Relaxed crystal structures

ZrTeS (P3m1), relaxed in r2SCAN+D4:
{"group": "P3m1", "cell": {"a": 3.842, "c": 6.441}, "sites": [["Zr", "1a", 0, 0, 0], ["Te", "1b", "1/3", "2/3", 0.294], ["S", "1c", "2/3", "1/3", 0.8012]]}

GeSbTe (P3m1), relaxed in r2SCAN+D4:
{"group": "P3m1", "cell": {"a": 4.192, "c": 11.477}, "sites": [["Ge", "1a", 0, 0, 0], ["Te", "1b", "1/3", "2/3", 0.122], ["Ge", "1c", "2/3", "1/3", 0.3201], ["Te", "1a", 0, 0, 0.443], ["Sb", "1b", "1/3", "2/3", 0.6836], ["Sb", "1c", "2/3", "1/3", 0.8206]]}

AuAsTe (P212121), relaxed in r2SCAN+D4:
{"group": "P2_12_12_1", "cell": {"a": 6.016, "b": 6.219, "c": 8.43}, "sites": [["Au", "4a", -0.0258, 0.0166, -0.003], ["Te", "4a", 0.1219, 0.115, 0.3975], ["As", "4a", 0.9041, 0.878, 0.5991]]}

AuPTe (P212121), relaxed in r2SCAN+D4:
{"group": "P2_12_12_1", "cell": {"a": 5.901, "b": 6.088, "c": 8.351}, "sites": [["Au", "4a", -0.0429, 0.0249, -0.0035], ["Te", "4a", 0.132, 0.1121, 0.3984], ["P", "4a", 0.9162, 0.8786, 0.5903]]}

AuAsTe (Pca21), relaxed in optB88-vdW:
{"group": "Pca2_1", "cell": {"a": 6.294, "b": 6.127, "c": 8.288}, "sites": [["Au", "4a", 0.9688, 0.731, 0.006], ["Te", "4a", 0.1357, 0.854, 0.4029], ["As", "4a", 0.8999, 0.6358, 0.6124]]}
